Relaxed structures from a DFT study of these cases:
- a 2-atom Pt cluster on bare GaN(10-10)
- a single Pt adatom on bare GaN(10-10)
- a 3-atom Pt cluster on bare GaN(10-10)
- a 4-atom Pt cluster on bare GaN(10-10)
- a 5-atom Pt cluster on bare GaN(10-10)
- a 6-atom Pt cluster on bare GaN(10-10)

They can include metastable forms and reference structures, such as a clean host or a free molecule. Learned potentials proposed many of the starting structures, and made any amorphous part.

A slab (Ga48N48Pt3, net moment 2 μB), relaxed in rev-vdW-DF2 with the first 48 atoms held:
99
Lattice="10.8451 0 0 -4.9375 9.0948 0 0 0 27.6" pbc="T T F"
N 8.517 0.959 2
N 0.464 2.475 2
N 3.256 3.991 2
N 6.048 5.507 2
N -2.005 7.022 2
N 0.787 8.538 2
Ga 1.319 0.9 2.248
Ga 4.111 2.416 2.248
Ga 6.903 3.932 2.248
Ga -1.15 5.448 2.248
Ga 1.642 6.964 2.248
Ga 4.434 8.479 2.248
Ga 6.825 0.746 2.797
Ga -1.228 2.262 2.797
Ga 1.564 3.778 2.797
Ga 4.356 5.293 2.797
Ga -3.697 6.809 2.797
Ga -0.904 8.325 2.797
N 3.105 0.939 2.882
N 5.898 2.455 2.882
N -2.156 3.97 2.882
N 0.637 5.486 2.882
N 3.429 7.002 2.882
N -4.624 8.518 2.882
N 7.118 0.207 4.729
N -0.935 1.723 4.729
N 1.857 3.238 4.729
N 4.649 4.754 4.729
N -3.404 6.27 4.729
N -0.612 7.786 4.729
Ga -0.011 0.02 4.779
Ga 2.781 1.536 4.779
Ga 5.573 3.052 4.779
Ga -2.48 4.567 4.779
Ga 0.312 6.083 4.779
Ga 3.105 7.599 4.779
N 1.699 0.199 5.649
Ga 8.215 1.514 5.622
N 4.491 1.715 5.649
Ga 0.162 3.03 5.622
N 7.284 3.231 5.649
Ga 2.955 4.546 5.622
N -0.77 4.747 5.649
Ga 5.747 6.062 5.622
N 2.023 6.263 5.649
Ga -2.306 7.578 5.622
N 4.815 7.778 5.649
Ga 0.486 9.093 5.622
Ga 1.402 0.759 7.527
N 8.515 0.955 7.498
Ga 4.189 2.269 7.543
N 0.467 2.477 7.504
Ga 6.97 3.792 7.521
N 3.268 3.994 7.505
Ga -1.072 5.303 7.526
N 6.042 5.507 7.482
Ga 1.725 6.817 7.53
N -2.002 7.023 7.484
Ga 4.51 8.328 7.526
N 0.786 8.541 7.505
Ga 6.817 0.764 8.404
Ga 9.604 2.276 8.389
Ga 1.563 3.804 8.396
N 8.668 3.975 8.437
Ga 4.359 5.334 8.429
N 0.624 5.507 8.44
Ga 7.124 6.84 8.384
N 3.411 7.035 8.448
Ga -0.925 8.34 8.401
N -4.638 8.56 8.436
N 3.084 0.959 8.48
N 5.895 2.48 8.473
N -3.391 6.255 10.191
N 7.147 0.187 10.33
N 9.912 1.689 10.317
N 1.882 3.201 10.319
Ga -2.449 4.577 10.325
N 4.677 4.751 10.303
N -0.577 7.758 10.293
Ga 2.816 1.493 10.42
Ga 5.537 3.028 10.384
Ga 0.357 6.042 10.382
Ga 3.161 7.539 10.409
Ga 5.882 9.023 10.36
Ga 5.358 0.119 10.995
Ga 8.159 1.622 11.045
Ga 0.094 3.164 10.968
Ga 2.909 4.685 10.986
Ga -2.3 7.543 11.072
N -0.775 4.748 11.189
N 2.025 6.262 11.228
N 4.833 7.738 11.226
N 1.665 0.201 11.266
N 4.498 1.708 11.256
N 7.265 3.258 11.304
Ga 5.784 6.12 11.282
Pt 6.952 4.598 12.848
Pt -3.421 8.273 13.041
Pt 7.177 6.366 14.51

A slab (Ga48N48Pt4), relaxed in r2SCAN+rVV10 with the first 48 atoms held:
100
Lattice="10.8451 0 0 -4.9375 9.0948 0 0 0 27.6" pbc="T T F"
N 8.517 0.959 2
N 0.464 2.475 2
N 3.256 3.991 2
N 6.048 5.507 2
N -2.005 7.022 2
N 0.787 8.538 2
Ga 1.319 0.9 2.248
Ga 4.111 2.416 2.248
Ga 6.903 3.932 2.248
Ga -1.15 5.448 2.248
Ga 1.642 6.964 2.248
Ga 4.434 8.479 2.248
Ga 6.825 0.746 2.797
Ga -1.228 2.262 2.797
Ga 1.564 3.778 2.797
Ga 4.356 5.293 2.797
Ga -3.697 6.809 2.797
Ga -0.904 8.325 2.797
N 3.105 0.939 2.882
N 5.898 2.455 2.882
N -2.156 3.97 2.882
N 0.637 5.486 2.882
N 3.429 7.002 2.882
N -4.624 8.518 2.882
N 7.118 0.207 4.729
N -0.935 1.723 4.729
N 1.857 3.238 4.729
N 4.649 4.754 4.729
N -3.404 6.27 4.729
N -0.612 7.786 4.729
Ga -0.011 0.02 4.779
Ga 2.781 1.536 4.779
Ga 5.573 3.052 4.779
Ga -2.48 4.567 4.779
Ga 0.312 6.083 4.779
Ga 3.105 7.599 4.779
N 1.699 0.199 5.649
Ga 8.215 1.514 5.622
N 4.491 1.715 5.649
Ga 0.162 3.03 5.622
N 7.284 3.231 5.649
Ga 2.955 4.546 5.622
N -0.77 4.747 5.649
Ga 5.747 6.062 5.622
N 2.023 6.263 5.649
Ga -2.306 7.578 5.622
N 4.815 7.778 5.649
Ga 0.486 9.093 5.622
Ga 1.387 0.762 7.498
N 8.526 0.965 7.495
Ga 4.185 2.282 7.497
N 0.455 2.468 7.456
Ga 6.987 3.786 7.511
N 3.255 3.993 7.461
Ga -1.075 5.301 7.511
N 6.053 5.506 7.475
Ga 1.723 6.822 7.509
N -2.003 7.02 7.487
Ga 4.506 8.337 7.519
N 0.794 8.538 7.486
Ga 1.522 3.821 8.331
Ga 4.332 5.328 8.341
Ga 6.824 0.764 8.364
N 3.106 0.936 8.39
Ga -1.221 2.309 8.399
N 5.879 2.46 8.408
N 8.672 4.001 8.411
N 0.615 5.537 8.403
Ga -3.707 6.827 8.36
N 3.401 7.033 8.438
Ga -0.904 8.332 8.355
N -4.628 8.538 8.412
N 1.852 3.207 10.091
Ga 2.762 1.54 10.227
N 4.71 4.742 10.178
N 7.113 0.179 10.295
N -0.908 1.72 10.261
Ga 5.644 3.058 10.293
Ga 0.337 5.987 10.347
N -3.371 6.246 10.274
N -0.596 7.778 10.295
Ga 5.847 9.09 10.304
Ga -2.407 4.513 10.362
Ga 3.111 7.535 10.394
Ga 5.347 0.151 10.945
Ga 8.173 1.658 10.903
Ga 5.675 6.195 10.893
Ga -2.375 7.696 10.936
Ga 2.986 4.486 10.956
N 7.294 3.226 11.146
N 1.666 0.217 11.153
N 4.464 1.78 11.181
Ga 0.235 3.09 11.236
N -0.734 4.693 11.152
N 2.033 6.19 11.185
N 4.816 7.77 11.157
Pt 1.334 1.491 12.803
Pt 3.538 2.777 12.831
Pt 1.994 5.016 13.02
Pt 1.809 3.151 14.652

A slab (Ga48N48Pt4, net moment 2 μB), relaxed in r2SCAN+rVV10 with the first 48 atoms held:
100
Lattice="10.8451 0 0 -4.9375 9.0948 0 0 0 27.6" pbc="T T F"
N 8.517 0.959 2
N 0.464 2.475 2
N 3.256 3.991 2
N 6.048 5.507 2
N -2.005 7.022 2
N 0.787 8.538 2
Ga 1.319 0.9 2.248
Ga 4.111 2.416 2.248
Ga 6.903 3.932 2.248
Ga -1.15 5.448 2.248
Ga 1.642 6.964 2.248
Ga 4.434 8.479 2.248
Ga 6.825 0.746 2.797
Ga -1.228 2.262 2.797
Ga 1.564 3.778 2.797
Ga 4.356 5.293 2.797
Ga -3.697 6.809 2.797
Ga -0.904 8.325 2.797
N 3.105 0.939 2.882
N 5.898 2.455 2.882
N -2.156 3.97 2.882
N 0.637 5.486 2.882
N 3.429 7.002 2.882
N -4.624 8.518 2.882
N 7.118 0.207 4.729
N -0.935 1.723 4.729
N 1.857 3.238 4.729
N 4.649 4.754 4.729
N -3.404 6.27 4.729
N -0.612 7.786 4.729
Ga -0.011 0.02 4.779
Ga 2.781 1.536 4.779
Ga 5.573 3.052 4.779
Ga -2.48 4.567 4.779
Ga 0.312 6.083 4.779
Ga 3.105 7.599 4.779
N 1.699 0.199 5.649
Ga 8.215 1.514 5.622
N 4.491 1.715 5.649
Ga 0.162 3.03 5.622
N 7.284 3.231 5.649
Ga 2.955 4.546 5.622
N -0.77 4.747 5.649
Ga 5.747 6.062 5.622
N 2.023 6.263 5.649
Ga -2.306 7.578 5.622
N 4.815 7.778 5.649
Ga 0.486 9.093 5.622
Ga 1.396 0.77 7.498
N 8.509 0.954 7.457
Ga 4.195 2.274 7.52
N 0.469 2.479 7.46
Ga 6.967 3.782 7.496
N 3.25 3.988 7.489
Ga -1.062 5.311 7.498
N 6.043 5.502 7.484
Ga 1.713 6.818 7.521
N -1.995 7.025 7.484
Ga 4.499 8.343 7.498
N 0.798 8.546 7.496
Ga 9.59 2.3 8.337
Ga -3.703 6.826 8.338
Ga 6.835 0.794 8.4
N 3.089 0.951 8.416
N 5.886 2.491 8.43
Ga 1.528 3.802 8.379
N 8.666 4.011 8.35
Ga 4.34 5.311 8.361
N 0.608 5.514 8.44
N 3.423 7.023 8.416
Ga -0.905 8.348 8.366
N -4.625 8.519 8.382
N 9.925 1.691 10.092
Ga 10.826 0.026 10.224
N 1.886 3.221 10.235
Ga 8.387 4.499 10.235
N 7.147 0.21 10.264
Ga 2.848 1.55 10.31
N 4.679 4.728 10.281
N -3.397 6.263 10.262
Ga 3.053 7.573 10.309
N -0.606 7.757 10.291
Ga 5.645 3.007 10.385
Ga 0.309 6.01 10.393
Ga 5.382 0.141 10.906
Ga 2.877 4.677 10.9
Ga 5.681 6.18 10.925
Ga -2.372 7.708 10.935
Ga 0.166 2.947 11.108
N 7.364 3.206 11.137
N -0.8 4.658 11.118
N 4.786 7.789 11.147
N 1.693 0.239 11.165
Ga 8.315 1.56 11.22
N 4.51 1.713 11.159
N 2.015 6.252 11.158
Pt 0.77 1.174 12.813
Pt 4.449 9.053 12.792
Pt -1.448 3.453 12.855
Pt 9.786 1.722 14.565

A slab (Ga48N48Pt4), relaxed in r2SCAN+rVV10 with the first 48 atoms held:
100
Lattice="10.8451 0 0 -4.9375 9.0948 0 0 0 27.6" pbc="T T F"
N 8.517 0.959 2
N 0.464 2.475 2
N 3.256 3.991 2
N 6.048 5.507 2
N -2.005 7.022 2
N 0.787 8.538 2
Ga 1.319 0.9 2.248
Ga 4.111 2.416 2.248
Ga 6.903 3.932 2.248
Ga -1.15 5.448 2.248
Ga 1.642 6.964 2.248
Ga 4.434 8.479 2.248
Ga 6.825 0.746 2.797
Ga -1.228 2.262 2.797
Ga 1.564 3.778 2.797
Ga 4.356 5.293 2.797
Ga -3.697 6.809 2.797
Ga -0.904 8.325 2.797
N 3.105 0.939 2.882
N 5.898 2.455 2.882
N -2.156 3.97 2.882
N 0.637 5.486 2.882
N 3.429 7.002 2.882
N -4.624 8.518 2.882
N 7.118 0.207 4.729
N -0.935 1.723 4.729
N 1.857 3.238 4.729
N 4.649 4.754 4.729
N -3.404 6.27 4.729
N -0.612 7.786 4.729
Ga -0.011 0.02 4.779
Ga 2.781 1.536 4.779
Ga 5.573 3.052 4.779
Ga -2.48 4.567 4.779
Ga 0.312 6.083 4.779
Ga 3.105 7.599 4.779
N 1.699 0.199 5.649
Ga 8.215 1.514 5.622
N 4.491 1.715 5.649
Ga 0.162 3.03 5.622
N 7.284 3.231 5.649
Ga 2.955 4.546 5.622
N -0.77 4.747 5.649
Ga 5.747 6.062 5.622
N 2.023 6.263 5.649
Ga -2.306 7.578 5.622
N 4.815 7.778 5.649
Ga 0.486 9.093 5.622
N 3.253 3.991 7.448
Ga 1.379 0.761 7.494
N 8.541 0.969 7.489
Ga 4.187 2.292 7.482
N 0.465 2.48 7.481
Ga 6.984 3.801 7.502
Ga -1.085 5.297 7.513
N 6.052 5.509 7.473
Ga 1.72 6.821 7.508
N -2.031 7.007 7.494
Ga 4.522 8.339 7.511
N 0.785 8.537 7.488
Ga 6.835 0.759 8.344
Ga 4.321 5.339 8.348
Ga -0.923 8.318 8.343
N 3.103 0.938 8.363
Ga -1.218 2.302 8.398
N 5.899 2.455 8.383
Ga 1.55 3.842 8.363
N 8.661 3.99 8.445
N 0.603 5.529 8.388
Ga 7.111 6.805 8.42
N 3.412 7.05 8.387
N -4.617 8.543 8.44
N 4.633 4.738 10.116
Ga 2.788 1.579 10.162
Ga 5.581 3.077 10.217
N 1.897 3.271 10.163
N 7.161 0.176 10.257
N -0.909 1.687 10.284
Ga 0.354 5.973 10.339
N 7.434 6.241 10.332
Ga 3.159 7.505 10.339
N -0.625 7.73 10.267
Ga 5.834 9.025 10.332
Ga -2.396 4.552 10.37
Ga 5.403 0.032 10.887
Ga 8.177 1.618 10.939
N 4.509 1.65 11.048
Ga -2.378 7.669 10.958
Ga 0.233 3.059 11.132
N 2.009 6.269 11.119
N 1.701 0.257 11.177
N 7.286 3.223 11.207
Ga 2.963 4.65 11.172
N -0.713 4.661 11.165
Ga 5.62 6.011 11.223
N 4.835 7.712 11.179
Pt 1.676 1.525 12.716
Pt 3.868 2.774 12.668
Pt 6.058 4.042 12.723
Pt 3.907 5.162 13.501

A slab (Ga48N48Pt4), relaxed in r2SCAN+rVV10 with the first 48 atoms held:
100
Lattice="10.8451 0 0 -4.9375 9.0948 0 0 0 27.6" pbc="T T F"
N 8.517 0.959 2
N 0.464 2.475 2
N 3.256 3.991 2
N 6.048 5.507 2
N -2.005 7.022 2
N 0.787 8.538 2
Ga 1.319 0.9 2.248
Ga 4.111 2.416 2.248
Ga 6.903 3.932 2.248
Ga -1.15 5.448 2.248
Ga 1.642 6.964 2.248
Ga 4.434 8.479 2.248
Ga 6.825 0.746 2.797
Ga -1.228 2.262 2.797
Ga 1.564 3.778 2.797
Ga 4.356 5.293 2.797
Ga -3.697 6.809 2.797
Ga -0.904 8.325 2.797
N 3.105 0.939 2.882
N 5.898 2.455 2.882
N -2.156 3.97 2.882
N 0.637 5.486 2.882
N 3.429 7.002 2.882
N -4.624 8.518 2.882
N 7.118 0.207 4.729
N -0.935 1.723 4.729
N 1.857 3.238 4.729
N 4.649 4.754 4.729
N -3.404 6.27 4.729
N -0.612 7.786 4.729
Ga -0.011 0.02 4.779
Ga 2.781 1.536 4.779
Ga 5.573 3.052 4.779
Ga -2.48 4.567 4.779
Ga 0.312 6.083 4.779
Ga 3.105 7.599 4.779
N 1.699 0.199 5.649
Ga 8.215 1.514 5.622
N 4.491 1.715 5.649
Ga 0.162 3.03 5.622
N 7.284 3.231 5.649
Ga 2.955 4.546 5.622
N -0.77 4.747 5.649
Ga 5.747 6.062 5.622
N 2.023 6.263 5.649
Ga -2.306 7.578 5.622
N 4.815 7.778 5.649
Ga 0.486 9.093 5.622
N 0.788 8.541 7.448
Ga 1.387 0.75 7.511
N 8.512 0.96 7.481
Ga 4.188 2.273 7.508
N 0.442 2.461 7.489
Ga 6.993 3.796 7.513
N 3.258 3.992 7.488
Ga -1.085 5.309 7.502
N 6.075 5.521 7.495
Ga 1.704 6.832 7.481
N -2.009 7.02 7.472
Ga 4.518 8.352 7.495
Ga 1.548 3.776 8.343
Ga 4.373 5.305 8.344
Ga -0.925 8.378 8.346
Ga 6.779 0.794 8.361
N 3.074 0.979 8.387
Ga 9.577 2.276 8.399
N 5.88 2.506 8.388
N -2.157 4.006 8.445
N 0.636 5.485 8.383
Ga -3.671 6.839 8.423
N 3.43 7.003 8.364
N 6.196 8.524 8.441
N -0.59 7.788 10.112
N 7.07 0.191 10.16
Ga 0.286 6.089 10.217
Ga 3.065 7.617 10.162
Ga 0.098 0.023 10.332
Ga 2.83 1.441 10.337
N 9.924 1.68 10.284
Ga 5.643 2.958 10.34
N 1.861 3.188 10.256
N 4.703 4.737 10.269
N -3.374 6.263 10.337
Ga 8.332 4.489 10.371
Ga 0.099 3.113 10.937
Ga 2.937 4.584 10.888
Ga 5.71 6.175 10.959
Ga 8.151 1.47 11.134
N 4.493 1.73 11.12
N 2.066 6.215 11.052
Ga 5.333 0.048 11.158
N 1.743 0.152 11.181
N 7.325 3.136 11.165
N -0.762 4.734 11.204
Ga -2.188 7.665 11.235
N 4.764 7.81 11.18
Pt -0.784 6.199 12.72
Pt 1.459 7.365 12.667
Pt 3.704 8.524 12.715
Pt -0.592 8.631 13.46

A slab (Ga48N48Pt4, net moment 2 μB), relaxed in r2SCAN+rVV10 with the first 48 atoms held:
100
Lattice="10.8451 0 0 -4.9375 9.0948 0 0 0 27.6" pbc="T T F"
N 8.517 0.959 2
N 0.464 2.475 2
N 3.256 3.991 2
N 6.048 5.507 2
N -2.005 7.022 2
N 0.787 8.538 2
Ga 1.319 0.9 2.248
Ga 4.111 2.416 2.248
Ga 6.903 3.932 2.248
Ga -1.15 5.448 2.248
Ga 1.642 6.964 2.248
Ga 4.434 8.479 2.248
Ga 6.825 0.746 2.797
Ga -1.228 2.262 2.797
Ga 1.564 3.778 2.797
Ga 4.356 5.293 2.797
Ga -3.697 6.809 2.797
Ga -0.904 8.325 2.797
N 3.105 0.939 2.882
N 5.898 2.455 2.882
N -2.156 3.97 2.882
N 0.637 5.486 2.882
N 3.429 7.002 2.882
N -4.624 8.518 2.882
N 7.118 0.207 4.729
N -0.935 1.723 4.729
N 1.857 3.238 4.729
N 4.649 4.754 4.729
N -3.404 6.27 4.729
N -0.612 7.786 4.729
Ga -0.011 0.02 4.779
Ga 2.781 1.536 4.779
Ga 5.573 3.052 4.779
Ga -2.48 4.567 4.779
Ga 0.312 6.083 4.779
Ga 3.105 7.599 4.779
N 1.699 0.199 5.649
Ga 8.215 1.514 5.622
N 4.491 1.715 5.649
Ga 0.162 3.03 5.622
N 7.284 3.231 5.649
Ga 2.955 4.546 5.622
N -0.77 4.747 5.649
Ga 5.747 6.062 5.622
N 2.023 6.263 5.649
Ga -2.306 7.578 5.622
N 4.815 7.778 5.649
Ga 0.486 9.093 5.622
Ga 1.387 0.762 7.498
N 8.526 0.964 7.494
Ga 4.184 2.282 7.497
N 0.455 2.468 7.455
Ga 6.986 3.786 7.511
N 3.256 3.993 7.461
Ga -1.075 5.301 7.511
N 6.054 5.506 7.475
Ga 1.724 6.822 7.509
N -2.003 7.02 7.486
Ga 4.506 8.337 7.519
N 0.794 8.538 7.486
Ga 1.521 3.821 8.329
Ga 4.332 5.328 8.34
Ga 6.824 0.763 8.363
N 3.106 0.936 8.39
Ga -1.221 2.309 8.397
N 5.879 2.459 8.407
N -2.173 4.001 8.409
N 0.615 5.537 8.403
Ga -3.707 6.828 8.359
N 3.402 7.033 8.438
Ga -0.904 8.332 8.354
N -4.628 8.538 8.413
N 1.851 3.206 10.089
Ga 2.764 1.541 10.226
N 4.713 4.74 10.176
N 7.117 0.178 10.292
N -0.908 1.721 10.257
Ga 5.645 3.056 10.293
Ga 0.337 5.987 10.346
N -3.37 6.246 10.271
N -0.597 7.776 10.293
Ga 5.848 9.092 10.304
Ga -2.408 4.512 10.36
Ga 3.111 7.534 10.394
Ga 5.349 0.147 10.942
Ga 8.173 1.658 10.9
Ga 2.985 4.487 10.948
Ga 5.675 6.195 10.889
Ga -2.376 7.696 10.933
N 7.295 3.226 11.146
N 1.668 0.218 11.153
N 4.467 1.774 11.184
Ga 0.233 3.091 11.233
N -0.735 4.695 11.153
N 2.031 6.194 11.19
N 4.818 7.77 11.155
Pt 1.342 1.502 12.796
Pt 3.544 2.789 12.828
Pt 1.999 5.003 13.015
Pt 1.798 3.15 14.662

A slab (Ga48N48Pt4, net moment 2 μB), relaxed in r2SCAN+rVV10 with the first 48 atoms held:
100
Lattice="10.8451 0 0 -4.9375 9.0948 0 0 0 27.6" pbc="T T F"
N 8.517 0.959 2
N 0.464 2.475 2
N 3.256 3.991 2
N 6.048 5.507 2
N -2.005 7.022 2
N 0.787 8.538 2
Ga 1.319 0.9 2.248
Ga 4.111 2.416 2.248
Ga 6.903 3.932 2.248
Ga -1.15 5.448 2.248
Ga 1.642 6.964 2.248
Ga 4.434 8.479 2.248
Ga 6.825 0.746 2.797
Ga -1.228 2.262 2.797
Ga 1.564 3.778 2.797
Ga 4.356 5.293 2.797
Ga -3.697 6.809 2.797
Ga -0.904 8.325 2.797
N 3.105 0.939 2.882
N 5.898 2.455 2.882
N -2.156 3.97 2.882
N 0.637 5.486 2.882
N 3.429 7.002 2.882
N -4.624 8.518 2.882
N 7.118 0.207 4.729
N -0.935 1.723 4.729
N 1.857 3.238 4.729
N 4.649 4.754 4.729
N -3.404 6.27 4.729
N -0.612 7.786 4.729
Ga -0.011 0.02 4.779
Ga 2.781 1.536 4.779
Ga 5.573 3.052 4.779
Ga -2.48 4.567 4.779
Ga 0.312 6.083 4.779
Ga 3.105 7.599 4.779
N 1.699 0.199 5.649
Ga 8.215 1.514 5.622
N 4.491 1.715 5.649
Ga 0.162 3.03 5.622
N 7.284 3.231 5.649
Ga 2.955 4.546 5.622
N -0.77 4.747 5.649
Ga 5.747 6.062 5.622
N 2.023 6.263 5.649
Ga -2.306 7.578 5.622
N 4.815 7.778 5.649
Ga 0.486 9.093 5.622
Ga 1.384 0.767 7.497
N 8.531 0.963 7.487
Ga 4.183 2.282 7.496
N 0.464 2.479 7.466
Ga 6.984 3.792 7.505
N 3.257 3.992 7.463
Ga -1.077 5.299 7.506
N 6.042 5.506 7.486
Ga 1.723 6.823 7.505
N -2.008 7.017 7.482
Ga 4.513 8.335 7.517
N 0.791 8.538 7.485
Ga -0.915 8.335 8.347
Ga 6.826 0.768 8.35
N 3.099 0.94 8.389
Ga -1.221 2.309 8.388
N 5.882 2.464 8.394
Ga 1.539 3.827 8.358
N 8.669 4 8.402
Ga 4.322 5.314 8.37
N 0.616 5.534 8.39
Ga 7.135 6.827 8.361
N 3.407 7.027 8.426
N -4.624 8.541 8.418
N 1.875 3.236 10.133
Ga 2.77 1.546 10.23
N -0.912 1.711 10.246
N 4.681 4.734 10.221
N 7.142 0.166 10.264
Ga 5.644 3.055 10.277
Ga 0.309 5.981 10.312
N -3.373 6.251 10.275
N -0.616 7.758 10.271
Ga 5.858 9.09 10.314
Ga -2.418 4.513 10.35
Ga 3.146 7.537 10.353
Ga 5.382 0.086 10.911
Ga 8.169 1.655 10.89
Ga 5.676 6.182 10.9
Ga -2.385 7.706 10.943
N 4.515 1.713 11.107
N 7.291 3.223 11.137
N -0.745 4.69 11.132
N 2.005 6.242 11.141
N 1.669 0.235 11.188
Ga 0.206 3.088 11.192
Ga 3.008 4.426 11.154
N 4.828 7.765 11.156
Pt 1.374 1.614 12.783
Pt 3.714 2.626 12.789
Pt 1.868 5.456 12.997
Pt 1.965 3.459 14.432

A slab (Ga48N48Pt4), relaxed in PBEsol with the first 48 atoms held:
100
Lattice="10.8451 0 0 -4.9375 9.0948 0 0 0 27.6" pbc="T T F"
N 8.517 0.959 2
N 0.464 2.475 2
N 3.256 3.991 2
N 6.048 5.507 2
N -2.005 7.022 2
N 0.787 8.538 2
Ga 1.319 0.9 2.248
Ga 4.111 2.416 2.248
Ga 6.903 3.932 2.248
Ga -1.15 5.448 2.248
Ga 1.642 6.964 2.248
Ga 4.434 8.479 2.248
Ga 6.825 0.746 2.797
Ga -1.228 2.262 2.797
Ga 1.564 3.778 2.797
Ga 4.356 5.293 2.797
Ga -3.697 6.809 2.797
Ga -0.904 8.325 2.797
N 3.105 0.939 2.882
N 5.898 2.455 2.882
N -2.156 3.97 2.882
N 0.637 5.486 2.882
N 3.429 7.002 2.882
N -4.624 8.518 2.882
N 7.118 0.207 4.729
N -0.935 1.723 4.729
N 1.857 3.238 4.729
N 4.649 4.754 4.729
N -3.404 6.27 4.729
N -0.612 7.786 4.729
Ga -0.011 0.02 4.779
Ga 2.781 1.536 4.779
Ga 5.573 3.052 4.779
Ga -2.48 4.567 4.779
Ga 0.312 6.083 4.779
Ga 3.105 7.599 4.779
N 1.699 0.199 5.649
Ga 8.215 1.514 5.622
N 4.491 1.715 5.649
Ga 0.162 3.03 5.622
N 7.284 3.231 5.649
Ga 2.955 4.546 5.622
N -0.77 4.747 5.649
Ga 5.747 6.062 5.622
N 2.023 6.263 5.649
Ga -2.306 7.578 5.622
N 4.815 7.778 5.649
Ga 0.486 9.093 5.622
Ga 1.387 0.749 7.515
N 8.513 0.96 7.484
Ga 4.188 2.273 7.511
N 0.441 2.46 7.493
Ga 6.994 3.796 7.517
N 3.259 3.993 7.491
Ga -1.084 5.308 7.507
N 6.077 5.522 7.499
Ga 1.706 6.832 7.487
N -2.01 7.02 7.475
Ga 4.518 8.351 7.5
N 0.789 8.54 7.45
Ga 6.779 0.794 8.367
N 3.074 0.98 8.394
Ga 9.578 2.274 8.409
N 5.879 2.506 8.396
Ga 1.549 3.774 8.352
Ga 4.374 5.304 8.354
N 0.636 5.485 8.393
Ga -3.67 6.837 8.435
N 3.43 7.003 8.375
Ga -0.925 8.378 8.352
N -2.156 4.006 8.455
N 6.196 8.524 8.451
N -0.59 7.788 10.12
N 7.067 0.191 10.168
Ga 0.285 6.088 10.23
Ga 3.069 7.619 10.178
Ga 0.101 0.021 10.346
Ga 2.833 1.437 10.346
N 9.923 1.676 10.296
N 1.862 3.184 10.266
N 4.706 4.733 10.279
Ga 5.645 2.954 10.351
Ga 8.33 4.486 10.383
N -3.369 6.264 10.351
Ga 2.939 4.581 10.902
Ga 0.098 3.111 10.952
Ga 5.712 6.175 10.976
N 4.491 1.732 11.144
N 2.066 6.216 11.078
Ga 5.334 0.046 11.169
N 1.745 0.154 11.202
Ga 8.15 1.466 11.153
N 7.323 3.135 11.185
N -0.766 4.733 11.234
N 4.768 7.813 11.207
Ga -2.183 7.665 11.254
Pt -0.764 6.186 12.721
Pt 1.467 7.36 12.673
Pt 3.687 8.517 12.721
Pt -0.587 8.614 13.466

A slab (Ga48N48Pt4), relaxed in rev-vdW-DF2 with the first 48 atoms held:
100
Lattice="10.8451 0 0 -4.9375 9.0948 0 0 0 27.6" pbc="T T F"
N 8.517 0.959 2
N 0.464 2.475 2
N 3.256 3.991 2
N 6.048 5.507 2
N -2.005 7.022 2
N 0.787 8.538 2
Ga 1.319 0.9 2.248
Ga 4.111 2.416 2.248
Ga 6.903 3.932 2.248
Ga -1.15 5.448 2.248
Ga 1.642 6.964 2.248
Ga 4.434 8.479 2.248
Ga 6.825 0.746 2.797
Ga -1.228 2.262 2.797
Ga 1.564 3.778 2.797
Ga 4.356 5.293 2.797
Ga -3.697 6.809 2.797
Ga -0.904 8.325 2.797
N 3.105 0.939 2.882
N 5.898 2.455 2.882
N -2.156 3.97 2.882
N 0.637 5.486 2.882
N 3.429 7.002 2.882
N -4.624 8.518 2.882
N 7.118 0.207 4.729
N -0.935 1.723 4.729
N 1.857 3.238 4.729
N 4.649 4.754 4.729
N -3.404 6.27 4.729
N -0.612 7.786 4.729
Ga -0.011 0.02 4.779
Ga 2.781 1.536 4.779
Ga 5.573 3.052 4.779
Ga -2.48 4.567 4.779
Ga 0.312 6.083 4.779
Ga 3.105 7.599 4.779
N 1.699 0.199 5.649
Ga 8.215 1.514 5.622
N 4.491 1.715 5.649
Ga 0.162 3.03 5.622
N 7.284 3.231 5.649
Ga 2.955 4.546 5.622
N -0.77 4.747 5.649
Ga 5.747 6.062 5.622
N 2.023 6.263 5.649
Ga -2.306 7.578 5.622
N 4.815 7.778 5.649
Ga 0.486 9.093 5.622
Ga 1.39 0.747 7.533
N 8.511 0.962 7.499
Ga 4.19 2.269 7.53
N 0.442 2.462 7.507
Ga 6.995 3.792 7.535
N 3.258 3.993 7.504
Ga -1.084 5.305 7.525
N 6.075 5.522 7.513
Ga 1.706 6.83 7.504
N -2.01 7.022 7.492
Ga 4.52 8.349 7.517
N 0.786 8.543 7.468
Ga 6.783 0.788 8.406
N 3.075 0.978 8.432
Ga 9.581 2.272 8.44
N 5.88 2.506 8.434
Ga 1.551 3.773 8.385
Ga 4.374 5.301 8.387
N 0.635 5.488 8.428
N 3.429 7.005 8.409
Ga -0.922 8.371 8.394
N -2.158 4.007 8.491
Ga -3.671 6.833 8.466
N 6.196 8.525 8.485
N 7.069 0.191 10.224
Ga 3.069 7.613 10.225
N -0.592 7.789 10.18
N 9.918 1.678 10.339
N 1.861 3.187 10.309
N 4.704 4.736 10.323
Ga 0.289 6.085 10.279
Ga 0.098 0.018 10.393
Ga 2.831 1.437 10.396
Ga 5.646 2.956 10.401
Ga 8.335 4.486 10.434
N -3.368 6.267 10.396
Ga 0.105 3.099 11.037
Ga 2.944 4.571 10.991
N 2.065 6.218 11.149
Ga 5.719 6.162 11.062
Ga 8.151 1.47 11.228
N 4.488 1.738 11.212
Ga 5.334 0.045 11.252
N 1.735 0.164 11.275
N 7.317 3.149 11.266
N -0.759 4.737 11.296
Ga -2.188 7.665 11.332
N 4.761 7.809 11.272
Pt -0.789 6.18 12.828
Pt 1.47 7.359 12.775
Pt 3.72 8.532 12.825
Pt -0.596 8.634 13.58
